Relaxed structures: I-4 Cu2ZnGeTe4(001) on Pm-3m BaSnO3(100)

2 cells of Cu2ZnGeTe4(001) on 4 of BaSnO3(100), with [110] along [010]; the film is strained by −2.7% and −2.7% in the plane and +3.3% along its normal. The learned potential PET-MAD placed the film on the substrate, for up to three pairs of terminations. DFT then relaxed up to 6 Å on each side of the interface, with the rest of the substrate held and the rest of the film rigid, and the same atoms of each slab alone.

The interface (20 Ba, 16 Cu, 8 Ge, 60 O, 20 Sn, 32 Te and 8 Zn atoms), relaxed in r2SCAN+rVV10:
164
Lattice="8.2465 0 0 0 8.2465 0 0 0 57.6" pbc="T T F"
O 2.059 2.06 7.117
O 6.182 2.06 7.117
O 2.059 6.183 7.117
O 6.182 6.183 7.117
Ba 0.001 4.122 7.241
Ba 4.125 4.122 7.241
Ba 0.001 8.245 7.241
Ba 4.125 8.245 7.241
O 0 2.06 9.177
Sn 2.061 2.059 9.156
O 4.123 2.06 9.177
Sn 6.184 2.059 9.156
O 2.062 4.122 9.177
O 6.185 4.122 9.177
O 0 6.183 9.177
Sn 2.061 6.183 9.156
O 4.123 6.183 9.177
Sn 6.184 6.183 9.156
O 2.062 8.245 9.177
O 6.185 8.245 9.177
O 2.061 2.062 11.226
O 6.184 2.062 11.226
O 2.061 6.185 11.226
O 6.184 6.185 11.226
Ba 4.121 4.12 11.256
Ba 8.244 4.12 11.256
Ba 4.121 8.244 11.256
Ba 8.244 8.244 11.256
O 2.062 0 13.29
O 6.185 0 13.29
O 0 2.062 13.29
Sn 2.062 2.062 13.29
O 4.123 2.062 13.29
Sn 6.185 2.062 13.29
O 2.062 4.123 13.29
O 6.185 4.123 13.29
O 0 6.185 13.29
Sn 2.062 6.185 13.29
O 4.123 6.185 13.29
Sn 6.185 6.185 13.29
Ba 0 0 15.351
Ba 4.123 0 15.351
O 2.062 2.062 15.351
O 6.185 2.062 15.351
Ba 0 4.123 15.351
Ba 4.123 4.123 15.351
O 2.062 6.185 15.351
O 6.185 6.185 15.351
O 2.062 0 17.413
O 6.185 0 17.413
O 0 2.062 17.413
Sn 2.062 2.062 17.413
O 4.123 2.062 17.413
Sn 6.185 2.062 17.413
O 2.062 4.123 17.413
O 6.185 4.123 17.413
O 0 6.185 17.413
Sn 2.062 6.185 17.413
O 4.123 6.185 17.413
Sn 6.185 6.185 17.413
Ba 0 0 19.475
Ba 4.123 0 19.475
O 2.062 2.062 19.475
O 6.185 2.062 19.475
Ba 0 4.123 19.475
Ba 4.123 4.123 19.475
O 2.062 6.185 19.475
O 6.185 6.185 19.475
O 2.052 0.001 21.538
O 4.123 2.046 21.5
Sn 2.061 2.06 21.541
Sn 6.188 2.064 21.537
O 2.056 4.123 21.505
O 6.195 4.122 21.476
O 0.002 6.189 21.547
Sn 2.06 6.187 21.54
O 4.124 6.2 21.504
Sn 6.19 6.181 21.537
O 6.197 0 21.565
O 0.001 2.057 21.554
Ba 4.108 4.125 23.457
O 2.132 2.127 23.613
O 6.107 2.185 23.6
Ba 0.025 4.122 23.589
O 2.123 6.126 23.61
O 6.123 6.059 23.598
Ba 0.025 8.246 23.581
Ba 4.105 8.243 23.558
O 6.104 8.245 25.341
O 2.154 0.003 25.397
O 8.238 2.126 25.446
O 8.241 6.116 25.454
Sn 2.011 2.002 25.714
Sn 6.239 1.998 25.653
O 2.355 4.131 25.712
Sn 2.008 6.24 25.712
Sn 6.244 6.246 25.654
O 4.15 2.35 25.805
O 4.159 5.903 25.769
O 5.968 4.119 25.911
Ge 4.147 4.134 26.692
Te 6.202 1.428 28.547
Te 1.811 2.187 28.567
Te 2.104 6.595 28.555
Te 6.113 6.727 28.563
Cu 3.286 4.263 28.877
Zn 4 1.881 29.851
Zn 0.016 6.177 29.945
Cu 8.059 2.013 30.107
Cu 4.167 6.207 30.08
Te 4.145 4.068 31.483
Te 8.063 4.094 31.526
Te 8.244 0.004 31.611
Te 3.962 8.178 31.61
Ge 1.979 4.113 33.106
Cu 6.104 4.112 33.102
Cu 1.981 8.235 33.102
Ge 6.102 8.236 33.106
Te 2.028 1.999 34.657
Te 6.062 2.103 34.656
Te 6.151 6.122 34.657
Te 1.939 6.226 34.656
Cu 4.045 2.055 36.184
Zn 8.168 2.057 36.189
Zn 4.044 6.18 36.189
Cu 8.168 6.178 36.184
Te 4.088 0.042 37.718
Te 3.994 4.069 37.716
Te 8.211 4.165 37.718
Te 8.117 8.192 37.716
Cu 1.981 4.112 39.265
Ge 6.102 4.113 39.269
Ge 1.979 8.236 39.269
Cu 6.104 8.235 39.265
Te 6.151 1.999 40.821
Te 1.939 2.103 40.819
Te 2.028 6.122 40.821
Te 6.062 6.226 40.819
Cu 8.168 2.055 42.348
Cu 4.045 6.178 42.348
Zn 4.044 2.057 42.353
Zn 8.168 6.18 42.353
Te 8.211 0.042 43.882
Te 8.117 4.069 43.88
Te 4.088 4.165 43.882
Te 3.994 8.192 43.88
Ge 1.979 4.113 45.433
Cu 6.104 4.112 45.429
Cu 1.981 8.235 45.429
Ge 6.102 8.236 45.433
Te 6.242 6.135 46.934
Te 2.024 2.021 47.025
Te 6.042 2.08 46.959
Te 1.986 6.231 47.022
Zn 8.153 2.162 48.547
Cu 4.053 2.078 48.553
Zn 4.105 6.011 48.55
Cu 8.214 6.25 48.625
Cu 6.053 7.442 49.229
Te 3.829 0.02 50.114
Te 4.676 3.991 50.115
Te 7.509 4.201 50.095
Te 8.099 0.183 50.336
Ge 1.739 6.54 50.417

The strained slab of I-4 Cu2ZnGeTe4(001) alone (16 Cu, 8 Ge, 32 Te and 8 Zn atoms), relaxed in r2SCAN+rVV10:
64
Lattice="8.2465 0 0 0 8.2465 0 0 0 35.84" pbc="T T F"
Ge 3.52 4.44 6.726
Te 6.227 1.454 7.112
Te 2.071 2.058 7.101
Te 1.954 6.581 7.084
Te 6.038 6.867 7.089
Cu 1.264 4.289 7.998
Cu 8.197 2.105 8.623
Cu 4.066 6.104 8.633
Zn 4.174 1.868 8.678
Zn 8.038 6.351 8.676
Te 4.179 4.081 10.205
Te 8.08 4.131 10.208
Te 0.039 0.133 10.297
Te 3.985 8.082 10.298
Ge 2.009 4.121 11.804
Cu 6.135 4.12 11.8
Cu 2.011 8.243 11.8
Ge 6.133 8.244 11.804
Te 2.058 2.007 13.355
Te 6.093 2.111 13.354
Te 6.181 6.13 13.355
Te 1.969 6.234 13.354
Cu 4.075 2.063 14.883
Zn 8.198 2.065 14.888
Zn 4.074 6.188 14.888
Cu 8.198 6.186 14.883
Te 4.118 0.05 16.417
Te 4.024 4.077 16.415
Te 8.241 4.173 16.417
Te 8.147 8.2 16.415
Cu 2.011 4.12 17.964
Ge 6.133 4.121 17.968
Ge 2.009 8.244 17.968
Cu 6.135 8.243 17.964
Te 6.181 2.007 19.519
Te 1.969 2.111 19.518
Te 2.058 6.13 19.519
Te 6.093 6.234 19.518
Cu 8.198 2.063 21.047
Cu 4.075 6.186 21.047
Zn 4.074 2.065 21.051
Zn 8.198 6.188 21.051
Te 8.241 0.05 22.58
Te 8.147 4.077 22.578
Te 4.118 4.173 22.58
Te 4.024 8.2 22.578
Ge 2.009 4.121 24.132
Cu 6.135 4.12 24.127
Cu 2.011 8.243 24.127
Ge 6.133 8.244 24.132
Te 6.272 6.144 25.632
Te 2.054 2.029 25.724
Te 6.072 2.088 25.657
Te 2.016 6.239 25.721
Zn 8.183 2.17 27.246
Zn 4.135 6.019 27.249
Cu 4.083 2.086 27.252
Cu 8.244 6.258 27.324
Cu 6.083 7.45 27.928
Te 3.859 0.028 28.813
Te 4.706 3.999 28.814
Te 7.54 4.209 28.794
Te 8.129 0.191 29.035
Ge 1.77 6.548 29.115

The interface (20 Ba, 16 Cu, 8 Ge, 60 O, 20 Sn, 32 Te and 8 Zn atoms), relaxed in r2SCAN+rVV10:
164
Lattice="8.2465 0 0 0 8.2465 0 0 0 57.6" pbc="T T F"
O 4.122 2.059 7.038
O 8.245 2.059 7.038
O 2.064 4.122 7.038
O 6.187 4.122 7.038
O 4.122 6.182 7.038
O 8.245 6.182 7.038
O 2.064 8.245 7.038
O 6.187 8.245 7.038
Sn 2.06 2.06 7.056
Sn 6.183 2.06 7.056
Sn 2.06 6.184 7.056
Sn 6.183 6.184 7.056
Ba 4.122 4.12 9.029
Ba 8.245 4.12 9.029
Ba 4.122 8.243 9.029
Ba 8.245 8.243 9.029
O 2.062 2.061 9.082
O 6.185 2.061 9.082
O 2.062 6.184 9.082
O 6.185 6.184 9.082
O 0.001 2.061 11.138
Sn 2.062 2.06 11.144
O 4.124 2.061 11.138
Sn 6.186 2.06 11.144
O 2.064 4.122 11.139
O 6.187 4.122 11.139
O 0.001 6.184 11.138
Sn 2.062 6.183 11.144
O 4.124 6.184 11.138
Sn 6.186 6.183 11.144
O 2.064 8.245 11.139
O 6.187 8.245 11.139
Ba 0 0 13.199
Ba 4.123 0 13.199
O 2.062 2.062 13.199
O 6.185 2.062 13.199
Ba 0 4.123 13.199
Ba 4.123 4.123 13.199
O 2.062 6.185 13.199
O 6.185 6.185 13.199
O 2.062 0 15.261
O 6.185 0 15.261
O 0 2.062 15.261
Sn 2.062 2.062 15.261
O 4.123 2.062 15.261
Sn 6.185 2.062 15.261
O 2.062 4.123 15.261
O 6.185 4.123 15.261
O 0 6.185 15.261
Sn 2.062 6.185 15.261
O 4.123 6.185 15.261
Sn 6.185 6.185 15.261
Ba 0 0 17.322
Ba 4.123 0 17.322
O 2.062 2.062 17.322
O 6.185 2.062 17.322
Ba 0 4.123 17.322
Ba 4.123 4.123 17.322
O 2.062 6.185 17.322
O 6.185 6.185 17.322
O 2.062 0 19.384
O 6.185 0 19.384
O 0 2.062 19.384
Sn 2.062 2.062 19.384
O 4.123 2.062 19.384
Sn 6.185 2.062 19.384
O 2.062 4.123 19.384
O 6.185 4.123 19.384
O 0 6.185 19.384
Sn 2.062 6.185 19.384
O 4.123 6.185 19.384
Sn 6.185 6.185 19.384
O 2.072 2.061 21.437
O 6.174 2.063 21.421
Ba 4.123 4.138 21.438
Ba 8.245 4.134 21.432
Ba 4.123 8.231 21.44
Ba 8.246 8.236 21.43
O 2.059 6.185 21.451
O 6.183 6.184 21.458
O 0.001 2.063 23.4
O 4.122 2.059 23.447
Sn 2.079 2.061 23.484
Sn 6.168 2.061 23.456
O 6.184 4.142 23.478
O 2.069 4.157 23.527
Sn 2.057 6.184 23.54
O 2.062 8.212 23.529
O 6.19 8.228 23.471
O 0.015 6.182 23.601
O 4.102 6.187 23.609
Sn 6.186 6.185 23.551
Ba 8.225 0.197 25.447
O 2.041 2.064 25.473
O 6.191 2.059 25.455
Ba 8.228 3.917 25.46
Ba 4.172 0.08 25.581
Ba 4.168 4.043 25.566
O 6.133 6.191 25.606
O 2.092 6.181 25.762
Cu 6.962 6.18 27.377
Ge 1.304 6.188 27.465
Te 2.181 0.165 28.636
Te 6.376 3.947 28.642
Te 6.466 0.187 28.653
Te 2.286 4.035 28.663
Cu 4.391 4.182 30.146
Zn 4.349 8.195 30.093
Cu 0.172 0.016 30.218
Zn 0.175 4.076 30.188
Te 4.341 2.119 31.684
Te 4.226 6.147 31.718
Te 0.236 6.227 31.709
Te 0.109 1.998 31.762
Cu 6.354 2.072 33.249
Cu 2.231 6.195 33.249
Ge 2.229 2.072 33.254
Ge 6.352 6.196 33.254
Te 6.312 0.063 34.804
Te 6.4 4.082 34.805
Te 2.189 4.186 34.804
Te 2.277 8.205 34.805
Zn 0.171 0.016 36.337
Cu 4.295 0.015 36.332
Cu 0.171 4.138 36.332
Zn 4.294 4.139 36.337
Te 4.243 2.028 37.864
Te 0.214 2.124 37.866
Te 0.12 6.152 37.864
Te 4.337 6.248 37.866
Cu 2.231 2.072 39.413
Ge 6.352 2.072 39.417
Ge 2.229 6.196 39.417
Cu 6.354 6.195 39.413
Te 2.189 0.063 40.967
Te 2.277 4.082 40.968
Te 6.312 4.186 40.967
Te 6.4 8.205 40.968
Cu 0.171 0.015 42.496
Zn 4.294 0.016 42.501
Zn 0.171 4.139 42.501
Cu 4.295 4.138 42.496
Te 0.12 2.028 44.028
Te 4.337 2.124 44.03
Te 0.214 6.248 44.03
Te 4.243 6.152 44.028
Ge 2.229 2.072 45.581
Cu 6.354 2.072 45.577
Cu 2.231 6.195 45.577
Ge 6.352 6.196 45.581
Te 2.168 4.163 47.107
Te 2.368 8.218 47.081
Te 6.359 0.068 47.17
Te 6.397 4.104 47.173
Cu 0.179 4.161 48.701
Zn 4.279 4.244 48.695
Zn 0.231 8.094 48.698
Cu 4.34 0.086 48.773
Cu 2.179 1.278 49.377
Te 3.635 6.284 50.243
Te 8.201 2.103 50.262
Te 0.802 6.073 50.263
Te 4.225 2.266 50.484
Ge 6.112 0.376 50.565
